Relaxed structures: Fm-3m Li2O(111) on P63mc AlN(11-20)

6 cells of Li2O(111) on 2 of AlN(11-20), with [1-21] along [1-100]; the film is strained by +2.7% and −3.9% in the plane and +0.5% along its normal. The learned potential PET-MAD placed the film on the substrate, for up to three pairs of terminations. DFT then relaxed up to 6 Å on each side of the interface, with the rest of the substrate held and the rest of the film rigid, and the same atoms of each slab alone.

The interface (48 Al, 84 Li, 48 N and 42 O atoms), relaxed in r2SCAN+rVV10:
222
Lattice="0 5.3721 0 -9.9436 0 0 0 0 50.4" pbc="T T F"
N -6.837 0.896 7.088
N -1.865 0.896 7.088
N -9.321 4.478 7.089
N -4.349 4.478 7.089
Al -5.074 0.734 7.26
Al -0.103 0.734 7.26
Al -7.559 4.64 7.257
Al -2.587 4.64 7.257
N -9.352 1.79 8.609
Al -7.456 1.804 8.572
N -4.381 1.79 8.609
Al -2.484 1.804 8.572
N -6.867 3.582 8.607
Al -4.971 3.568 8.571
N -1.895 3.582 8.607
Al 0.001 3.568 8.571
N -6.881 0.905 10.165
Al -4.981 0.891 10.184
N -1.909 0.905 10.165
Al -0.009 0.891 10.184
N -9.366 4.468 10.164
Al -7.466 4.482 10.183
N -4.394 4.468 10.164
Al -2.494 4.482 10.183
N -9.361 1.79 11.717
Al -7.466 1.794 11.719
N -4.389 1.79 11.717
Al -2.494 1.794 11.719
N -6.876 3.582 11.716
Al -4.98 3.579 11.719
N -1.904 3.582 11.716
Al -0.009 3.579 11.719
N -6.878 0.895 13.265
Al -4.98 0.895 13.265
N -1.906 0.895 13.265
Al -0.008 0.895 13.265
N -9.364 4.477 13.265
Al -7.466 4.477 13.265
N -4.392 4.477 13.265
Al -2.494 4.477 13.265
N -9.364 1.791 14.816
Al -7.466 1.791 14.816
N -4.392 1.791 14.816
Al -2.494 1.791 14.816
N -6.878 3.581 14.816
Al -4.98 3.581 14.816
N -1.906 3.581 14.816
Al -0.008 3.581 14.816
N -6.878 0.895 16.367
Al -4.98 0.895 16.367
N -1.906 0.895 16.367
Al -0.008 0.895 16.367
N -9.364 4.477 16.367
Al -7.466 4.477 16.367
N -4.392 4.477 16.367
Al -2.494 4.477 16.367
N -9.364 1.791 17.918
Al -7.466 1.791 17.918
N -4.392 1.791 17.918
Al -2.494 1.791 17.918
N -6.878 3.581 17.918
Al -4.98 3.581 17.918
N -1.906 3.581 17.918
Al -0.008 3.581 17.918
N -6.877 0.89 19.474
Al -4.984 0.894 19.467
N -1.905 0.902 19.47
Al -0.005 0.896 19.47
N -9.366 4.473 19.476
Al -7.473 4.473 19.472
N -4.38 4.482 19.451
Al -2.481 4.482 19.467
N -9.351 1.783 21.01
Al -7.457 1.775 21.041
N -4.405 1.785 21.021
Al -2.5 1.799 21.021
Al -9.942 3.572 21.038
N -6.874 3.576 21.018
Al -4.98 3.576 20.962
N -1.899 3.586 21.013
N -4.366 4.474 22.53
N -6.871 0.871 22.617
Al -4.964 0.87 22.61
N -1.905 0.914 22.566
Al -0.014 0.894 22.563
N -9.358 4.472 22.607
Al -7.473 4.457 22.597
Al -2.456 4.494 22.573
Al -5.097 3.349 23.763
N -9.453 1.77 24.08
Al -7.588 1.772 24.13
N -4.299 1.785 24.094
Al -2.425 1.917 24.086
N -6.851 3.516 24.09
Al -0.042 3.525 24.132
N -1.89 3.696 24.134
Li -2.851 5.005 25.309
Li -0.464 0.356 25.416
Li -7.584 4.696 25.57
O -7.486 1.218 25.834
O -2.06 1.331 25.789
O -9.57 3.985 25.901
Li -9.09 2.134 25.97
Li -3.809 2.316 26.043
Li -6.263 2.544 26.17
Li -1.692 3.283 26.233
Li -5.138 5.208 26.29
O -3.474 4.136 26.782
O -4.954 1.5 27.15
O -6.551 4.17 27.092
Li -3.33 0.591 27.448
Li -6.616 0.669 27.491
Li -8.277 3.825 27.506
Li -4.952 3.324 27.719
Li -3.117 4.123 28.72
Li -4.945 1.474 28.949
Li -1.571 1.545 28.93
Li -6.587 4.218 28.941
Li -0.156 4.269 28.92
Li -8.363 1.517 29.013
O -8.377 3.335 29.439
O -3.223 0.599 29.51
O -6.705 0.637 29.572
O -0.004 0.635 29.577
O -4.952 3.284 29.635
O -1.621 3.297 29.592
Li -6.599 2.404 30.209
Li -3.296 2.425 30.213
Li -0.019 2.448 30.243
Li -8.31 5.083 30.215
Li -4.875 5.053 30.201
Li -1.685 5.106 30.259
Li -9.937 0.59 31.545
Li -6.622 0.59 31.545
Li -3.308 0.59 31.545
Li -8.28 3.276 31.545
Li -4.965 3.276 31.545
Li -1.65 3.276 31.545
O -9.937 2.386 32.209
O -6.622 2.386 32.209
O -3.308 2.386 32.209
O -8.28 5.072 32.209
O -4.965 5.072 32.209
O -1.65 5.072 32.209
Li -8.279 1.496 32.874
Li -4.965 1.496 32.874
Li -1.65 1.496 32.874
Li -9.937 4.182 32.874
Li -6.622 4.182 32.874
Li -3.308 4.182 32.874
Li -9.937 2.38 34.194
Li -6.622 2.38 34.194
Li -3.308 2.38 34.194
Li -8.28 5.066 34.194
Li -4.965 5.066 34.194
Li -1.65 5.066 34.194
O -8.28 1.491 34.859
O -4.965 1.491 34.859
O -1.65 1.491 34.859
O -9.937 4.177 34.859
O -6.622 4.177 34.859
O -3.308 4.177 34.859
Li -9.937 0.601 35.523
Li -6.622 0.601 35.523
Li -3.308 0.601 35.523
Li -8.279 3.287 35.523
Li -4.965 3.287 35.523
Li -1.65 3.287 35.523
Li -8.28 1.485 36.844
Li -4.965 1.485 36.844
Li -1.65 1.485 36.844
Li -9.937 4.171 36.844
Li -6.622 4.171 36.844
Li -3.308 4.171 36.844
O -9.937 0.595 37.508
O -6.622 0.595 37.508
O -3.308 0.595 37.508
O -8.28 3.281 37.508
O -4.965 3.281 37.508
O -1.65 3.281 37.508
Li -9.937 2.392 38.172
Li -6.622 2.392 38.172
Li -3.308 2.392 38.172
Li -8.279 5.078 38.172
Li -4.965 5.078 38.172
Li -1.65 5.078 38.172
Li -9.936 0.572 39.477
Li -6.621 0.572 39.477
Li -3.307 0.572 39.477
Li -8.278 3.258 39.477
Li -4.964 3.258 39.477
Li -1.649 3.258 39.477
O -9.932 2.367 40.127
O -6.618 2.367 40.127
O -3.303 2.367 40.127
O -8.275 5.053 40.127
O -4.96 5.053 40.127
O -1.646 5.053 40.127
Li -8.279 1.469 40.791
Li -4.965 1.469 40.791
Li -1.65 1.469 40.791
Li -9.936 4.155 40.791
Li -6.622 4.155 40.791
Li -3.307 4.155 40.791
Li -9.933 2.338 42.1
Li -6.619 2.338 42.1
Li -3.304 2.338 42.1
Li -8.276 5.024 42.1
Li -4.961 5.024 42.1
Li -1.647 5.024 42.1
O -8.278 1.443 42.764
O -4.964 1.443 42.764
O -1.649 1.443 42.764
O -9.935 4.129 42.764
O -6.621 4.129 42.764
O -3.306 4.129 42.764
Li -9.936 0.533 43.399
Li -6.621 0.533 43.399
Li -3.307 0.533 43.399
Li -8.279 3.219 43.399
Li -4.964 3.219 43.399
Li -1.649 3.219 43.399

The strained slab of Fm-3m Li2O(111) alone (84 Li and 42 O atoms), relaxed in r2SCAN+rVV10:
126
Lattice="0 5.3721 0 -9.9436 0 0 0 0 30.24" pbc="T T F"
Li -9.927 2.44 6.554
Li -6.612 2.44 6.554
Li -3.298 2.44 6.554
Li -8.27 5.126 6.554
Li -4.955 5.126 6.554
Li -1.641 5.126 6.554
O -8.269 1.535 7.187
O -4.955 1.535 7.187
O -1.64 1.535 7.187
O -9.927 4.221 7.187
O -6.612 4.221 7.187
O -3.297 4.221 7.187
Li -9.927 0.639 7.856
Li -6.612 0.639 7.856
Li -3.298 0.639 7.856
Li -8.269 3.325 7.856
Li -4.955 3.325 7.856
Li -1.64 3.325 7.856
Li -8.27 1.506 9.171
Li -4.955 1.506 9.171
Li -1.64 1.506 9.171
Li -9.927 4.192 9.171
Li -6.612 4.192 9.171
Li -3.298 4.192 9.171
O -9.927 0.612 9.834
O -6.612 0.612 9.834
O -3.298 0.612 9.834
O -8.269 3.298 9.834
O -4.955 3.298 9.834
O -1.64 3.298 9.834
Li -9.927 2.405 10.496
Li -6.612 2.405 10.496
Li -3.298 2.405 10.496
Li -8.27 5.091 10.496
Li -4.955 5.091 10.496
Li -1.64 5.091 10.496
Li -9.927 0.585 11.805
Li -6.612 0.585 11.805
Li -3.298 0.585 11.805
Li -8.269 3.271 11.805
Li -4.955 3.271 11.805
Li -1.64 3.271 11.805
O -9.927 2.382 12.47
O -6.612 2.382 12.47
O -3.298 2.382 12.47
O -8.269 5.068 12.47
O -4.955 5.068 12.47
O -1.64 5.068 12.47
Li -8.269 1.492 13.134
Li -4.955 1.492 13.134
Li -1.64 1.492 13.134
Li -9.927 4.178 13.134
Li -6.612 4.178 13.134
Li -3.297 4.178 13.134
Li -9.927 2.376 14.455
Li -6.612 2.376 14.455
Li -3.298 2.376 14.455
Li -8.269 5.062 14.455
Li -4.955 5.062 14.455
Li -1.64 5.062 14.455
O -8.269 1.486 15.119
O -4.955 1.486 15.119
O -1.64 1.486 15.119
O -9.927 4.172 15.119
O -6.612 4.172 15.119
O -3.298 4.172 15.119
Li -9.927 0.597 15.783
Li -6.612 0.597 15.783
Li -3.297 0.597 15.783
Li -8.269 3.282 15.783
Li -4.955 3.282 15.783
Li -1.64 3.282 15.783
Li -8.269 1.48 17.104
Li -4.955 1.48 17.104
Li -1.64 1.48 17.104
Li -9.927 4.166 17.104
Li -6.612 4.166 17.104
Li -3.298 4.166 17.104
O -9.927 0.591 17.768
O -6.612 0.591 17.768
O -3.298 0.591 17.768
O -8.269 3.277 17.768
O -4.955 3.277 17.768
O -1.64 3.277 17.768
Li -9.927 2.387 18.432
Li -6.612 2.387 18.432
Li -3.297 2.387 18.432
Li -8.269 5.073 18.432
Li -4.955 5.073 18.432
Li -1.64 5.073 18.432
Li -9.925 0.568 19.737
Li -6.611 0.568 19.737
Li -3.296 0.568 19.737
Li -8.268 3.254 19.737
Li -4.954 3.254 19.737
Li -1.639 3.254 19.737
O -9.922 2.363 20.387
O -6.607 2.363 20.387
O -3.293 2.363 20.387
O -8.265 5.049 20.387
O -4.95 5.049 20.387
O -1.636 5.049 20.387
Li -8.269 1.465 21.051
Li -4.954 1.465 21.051
Li -1.64 1.465 21.051
Li -9.926 4.151 21.051
Li -6.612 4.151 21.051
Li -3.297 4.151 21.051
Li -9.923 2.333 22.36
Li -6.609 2.333 22.36
Li -3.294 2.333 22.36
Li -8.266 5.019 22.36
Li -4.951 5.019 22.36
Li -1.637 5.019 22.36
O -8.268 1.438 23.024
O -4.954 1.438 23.024
O -1.639 1.438 23.024
O -9.925 4.124 23.024
O -6.611 4.124 23.024
O -3.296 4.124 23.024
Li -9.926 0.528 23.659
Li -6.611 0.528 23.659
Li -3.297 0.528 23.659
Li -8.268 3.214 23.659
Li -4.954 3.214 23.659
Li -1.639 3.214 23.659
